Relaxed point defects in GaAl7N8 (Cm)

Each is one defect in a periodic cell, named by the atoms that it adds and removes. Nearby atoms may have rearranged, and its site needn't be the most stable one. Unless it was free, the lattice is the bulk crystal's, which may come from another functional.

One interstitial K atom (Al28Ga4KN32, charge +1), loosely relaxed in r2SCAN:
65
Lattice="-5.0091 -6.2308 -5.3956 5.0091 -6.2308 5.3956 -5.0095 -6.2308 5.397" pbc="T T T"
Al -4.943 -7.828 -2.661
N -4.101 -9.287 -1.793
N -4.412 -6.23 -1.82
Al -2.516 -6.179 -1.801
Al -2.489 -3.144 -1.796
Al -2.157 -9.174 -1.692
N -6.974 -9.36 -0.073
Al -5.054 -6.303 -0.064
Ga -4.966 -9.337 -0.041
N -1.971 -6.155 0.036
N -1.908 -3.169 0.045
N -1.949 -12.473 0.136
Ga -0.037 -12.468 0.147
N -1.901 -9.31 0.148
Al -0.041 -9.302 0.132
Al -2.849 -4.656 0.818
Al -7.491 -10.893 0.892
N -4.414 -10.916 0.921
N 0.635 -10.852 0.943
N -4.393 -7.746 0.928
Al -2.525 -10.887 0.954
N 0.61 -7.767 0.951
Al -2.504 -7.726 0.952
N 0.618 -1.612 0.953
N -1.895 -14.116 2.744
N -6.899 -13.893 2.658
Al -5.05 -13.899 2.678
N -6.901 -10.895 2.69
Al -5.008 -10.892 2.699
N -1.887 -10.888 2.734
Al 0.007 -10.885 2.721
Al -5.051 -7.878 2.676
N -1.904 -7.672 2.742
Al 0.055 -7.716 2.73
Al 1.32 -4.657 2.708
N -3.038 -4.648 2.7
K -0.854 -4.615 2.705
N 0.633 -9.312 3.536
Al -2.482 -12.482 3.571
N -4.37 -12.42 3.561
N -4.401 -9.361 3.594
Al -2.505 -9.302 3.568
N 0.86 -6.242 3.63
Al -2.856 -15.493 3.653
N -4.748 -15.429 3.692
N -4.713 -6.356 3.661
Al 2.813 -6.382 3.7
Al -2.828 -6.275 3.654
N -1.901 -12.556 5.342
N -1.946 -9.236 5.342
Ga -0.041 -9.23 5.322
N -1.905 -6.19 5.323
Ga -4.962 -12.402 5.412
Al -4.938 -9.376 5.408
Al 0.06 -6.208 5.365
Al -2.183 -10.898 6.12
N 0.27 -10.919 6.162
Al -2.515 -14.043 6.287
N -4.123 -10.86 6.275
Al -2.508 -7.735 6.288
N 0.626 -7.737 6.327
Al 2.515 -7.832 6.351
N -1.894 -14.114 8.054
N -1.874 -10.899 8.116
Al 0.097 -10.902 8.107

One interstitial K atom (Al28Ga4KN32, charge -1), loosely relaxed in r2SCAN:
65
Lattice="-5.0091 -6.2308 -5.3956 5.0091 -6.2308 5.3956 -5.0095 -6.2308 5.397" pbc="T T T"
Al -5.341 -7.78 -2.577
N -4.428 -9.345 -1.762
N -4.437 -6.296 -1.812
Al -2.492 -6.273 -1.823
Al -7.573 -9.419 -1.74
Al -2.38 -9.352 -1.677
N -6.4 -12.157 -0.192
N -2.475 -12.396 -0.051
Al -4.488 -12.32 -0.084
N -2.172 -3.242 -0.086
Al -0.313 -3.183 -0.066
N -6.977 -9.345 0.033
Al -4.986 -6.28 0.014
N -1.988 -6.274 0.007
Ga -0.04 -6.264 0.016
Ga -5.041 -9.358 0.067
N -1.849 -9.351 0.078
Al -7.421 -10.968 0.884
N 0.665 -10.906 0.93
Al -2.509 -7.813 0.937
N 0.62 -7.849 0.888
Al -2.571 -4.746 0.91
N 0.577 -4.653 0.868
N -0.437 -1.591 0.933
Al -2.474 -10.881 0.962
N -4.386 -7.767 0.955
N -4.329 -10.795 1.051
Al 0.013 -10.952 2.668
N -6.891 -10.943 2.696
Al -5.003 -10.882 2.742
N -1.875 -10.92 2.742
Al -4.972 -7.776 2.743
N -1.887 -7.803 2.708
Al 0.004 -7.812 2.657
Al -0.025 -4.701 2.697
N -1.909 -4.65 2.655
N -6.695 -13.997 2.801
Al -4.821 -14.03 2.793
N -2.191 -14.033 2.847
N 0.658 -6.259 3.399
N 0.624 -9.375 3.467
Al 2.474 -9.38 3.499
Al 2.522 -6.239 3.527
N -4.428 -15.655 3.64
N -4.394 -12.404 3.615
Al -2.489 -9.337 3.632
N -4.328 -6.237 3.572
Al -2.392 -6.223 3.619
Al -2.551 -12.417 3.653
N -4.425 -9.327 3.678
N -1.75 -9.378 5.336
Ga 0.177 -9.429 5.335
Al -4.967 -15.645 5.431
N -1.878 -12.505 5.408
Ga -4.253 -6.512 5.56
Al -1.554 -7.506 6.143
Al -2.407 -10.964 6.25
Al -2.508 -14.037 6.308
N 0.581 -11.006 6.347
N 0.475 -7.768 6.317
Al 2.678 -7.762 6.276
K -3.42 -8.79 6.916
N -1.858 -14.04 8.086
N -1.891 -10.884 8.081
Al 0.005 -10.949 8.137

One interstitial K atom (Al28Ga4KN32, charge -3), loosely relaxed in r2SCAN:
65
Lattice="-5.0091 -6.2308 -5.3956 5.0091 -6.2308 5.3956 -5.0095 -6.2308 5.397" pbc="T T T"
Al -4.964 -7.816 -2.766
N -4.49 -6.233 -1.928
Al -2.47 -9.317 -1.767
Al -2.543 -6.234 -1.797
Al -2.469 -3.151 -1.766
N -4.341 -9.221 -1.701
N -6.924 -12.464 0.031
Ga -0.034 -12.462 0.018
N -6.972 -9.348 -0.017
Ga -5.077 -9.32 0.038
N -1.931 -9.328 0.045
Al -4.774 -6.233 0.003
N -2.73 -6.232 0.048
N -1.931 -3.139 0.045
Al -5.016 -12.464 0.072
N -1.988 -12.464 0.057
N 0.576 -10.866 0.84
N 0.575 -1.597 0.839
Al -7.573 -10.88 0.878
N -4.426 -10.873 0.864
Al -2.691 -7.861 0.938
Al -2.693 -4.604 0.939
Al -2.531 -10.901 0.951
N -4.552 -7.819 1.036
N 0.836 -8.156 1.249
K -0.584 -6.227 1.257
N 0.838 -4.3 1.257
N -6.947 -14.035 2.64
N -6.945 -10.895 2.642
Al 0.044 -10.882 2.629
Al -4.986 -14.073 2.685
N -1.811 -14.103 2.691
Al -4.983 -10.858 2.69
N -1.812 -10.826 2.69
N -1.888 -7.809 2.743
N -1.89 -4.656 2.744
Al -5.032 -7.778 2.796
N -3.977 -12.467 2.851
Al 0.094 -7.948 2.882
Al 0.094 -4.516 2.887
Al -2.28 -12.464 3.535
N -4.375 -15.619 3.584
Al -2.508 -15.57 3.606
Al -2.508 -9.357 3.605
N -4.374 -9.309 3.584
N -4.369 -6.233 3.589
Al -2.49 -6.233 3.644
N 0.669 -9.474 3.69
N 0.579 -6.233 3.672
Al 2.48 -6.233 3.662
Ga -5.048 -12.469 4.42
Al -5.004 -15.391 5.383
N -1.856 -12.464 5.407
Al -5.002 -9.535 5.385
Ga -0.069 -9.377 5.429
N -1.963 -9.349 5.377
Al -2.565 -7.818 6.272
N 0.583 -7.825 6.256
Al 2.478 -7.796 6.347
Al -2.444 -14.024 6.364
Al -2.445 -10.903 6.364
N 0.456 -10.877 6.43
N -1.879 -14.005 8.217
N -1.878 -10.923 8.217
Al -0.022 -10.919 8.19

One interstitial K atom (Al28Ga4KN32, charge -2, atomic moments summing to 0.5 μB), loosely relaxed in r2SCAN:
65
Lattice="-5.0091 -6.2308 -5.3956 5.0091 -6.2308 5.3956 -5.0095 -6.2308 5.397" pbc="T T T"
Al -4.97 -7.806 -2.748
N -4.493 -6.233 -1.914
Al -2.457 -9.314 -1.762
Al -2.539 -6.234 -1.777
Al -2.457 -3.153 -1.762
N -4.33 -9.228 -1.724
N -6.914 -12.464 0.034
Al -5.008 -12.464 0.039
Ga -0.029 -12.463 0.019
N -6.975 -9.354 -0.006
Ga -5.079 -9.326 0.017
N -1.913 -9.319 0.046
Al 0.018 -9.255 0.027
Al -4.781 -6.233 0.013
Al 0.018 -3.21 0.029
N -1.913 -3.147 0.046
N -1.977 -12.463 0.05
N -2.747 -6.233 0.059
N -4.409 -10.881 0.844
Al -7.547 -10.893 0.893
Al -2.517 -10.898 0.938
N 0.598 -10.884 0.866
N 0.597 -1.579 0.866
Al -2.711 -7.873 0.951
N -4.563 -7.835 1.037
Al -2.712 -4.593 0.951
N 0.803 -8.104 1.178
N 0.804 -4.356 1.183
K -0.671 -6.229 1.289
Al -4.983 -14.071 2.63
Al -4.982 -10.86 2.634
Al 0.039 -10.891 2.647
N -1.819 -14.101 2.687
N -6.916 -14.02 2.665
N -6.914 -10.908 2.667
N -1.82 -10.826 2.687
Al -5.043 -7.79 2.797
N -1.908 -7.823 2.754
N -1.909 -4.643 2.755
N -3.991 -12.466 2.893
Al 0.098 -7.947 2.854
Al 0.098 -4.517 2.857
Al -2.258 -12.464 3.529
N -4.404 -15.584 3.606
Al -2.52 -15.563 3.618
Al -2.52 -9.364 3.617
N -4.404 -9.345 3.608
N -4.381 -6.233 3.59
N 0.581 -6.233 3.647
N 0.679 -9.467 3.668
Al -2.501 -6.233 3.652
Al 2.479 -6.233 3.652
Ga -4.954 -12.472 4.476
N -1.855 -12.463 5.4
Ga -0.07 -9.371 5.409
N -1.966 -9.342 5.388
N 0.6 -7.817 6.236
Al -2.539 -7.804 6.288
Al 2.493 -7.799 6.333
Al -2.447 -14.02 6.354
Al -2.448 -10.907 6.354
N 0.446 -10.861 6.432
N -1.894 -14.011 8.206
N -1.894 -10.916 8.206
Al -0.034 -10.908 8.192

One interstitial K atom (Al28Ga4KN32, atomic moments summing to 0.6 μB), loosely relaxed in r2SCAN:
65
Lattice="-5.0091 -6.2308 -5.3956 5.0091 -6.2308 5.3956 -5.0095 -6.2308 5.397" pbc="T T T"
Al -4.945 -7.84 -2.656
N -4.07 -9.287 -1.801
N -4.422 -6.231 -1.829
Al -2.526 -6.173 -1.802
Al -2.492 -3.15 -1.797
Al -2.133 -9.173 -1.691
N -7 -9.361 -0.074
Ga -4.972 -9.341 -0.054
Al -5.044 -6.315 -0.067
N -2.005 -6.157 0.027
N -1.913 -3.171 0.046
N -1.95 -12.476 0.138
Al -0.027 -9.3 0.136
Ga -0.037 -12.477 0.154
N -1.892 -9.307 0.155
Al -2.871 -4.663 0.806
Al -7.501 -10.888 0.888
N -4.406 -10.919 0.929
N 0.629 -10.855 0.946
N -4.393 -7.751 0.934
Al -2.522 -10.888 0.959
N 0.617 -7.769 0.952
Al -2.508 -7.723 0.956
N 0.618 -1.623 0.957
N -1.901 -14.119 2.744
N -6.894 -13.883 2.655
Al -5.045 -13.889 2.678
N -6.901 -10.896 2.682
Al -5.009 -10.898 2.703
N -1.891 -10.885 2.74
Al 0.001 -10.884 2.718
Al -5.046 -7.882 2.678
N -1.906 -7.677 2.743
Al 0.052 -7.702 2.723
Al 1.337 -4.652 2.709
N -3.04 -4.647 2.694
K -0.855 -4.603 2.671
N 0.629 -9.309 3.529
Al -2.483 -12.487 3.574
N -4.368 -12.42 3.571
N -4.406 -9.367 3.601
Al -2.51 -9.299 3.571
Al -2.828 -6.277 3.648
N 0.866 -6.234 3.63
Al -2.865 -15.493 3.654
N -4.766 -15.431 3.686
N -4.716 -6.357 3.663
Al 2.819 -6.382 3.702
N -1.894 -12.561 5.344
N -1.942 -9.229 5.338
Ga -0.038 -9.221 5.316
N -1.91 -6.187 5.321
Ga -4.972 -12.388 5.433
Al -4.934 -9.389 5.415
Al 0.059 -6.198 5.361
Al -2.151 -10.895 6.125
N 0.243 -10.917 6.164
Al -2.515 -14.051 6.287
N -4.083 -10.845 6.281
Al -2.509 -7.735 6.288
N 0.624 -7.728 6.325
Al 2.511 -7.831 6.355
N -1.891 -14.116 8.058
N -1.859 -10.909 8.125
Al 0.096 -10.906 8.108
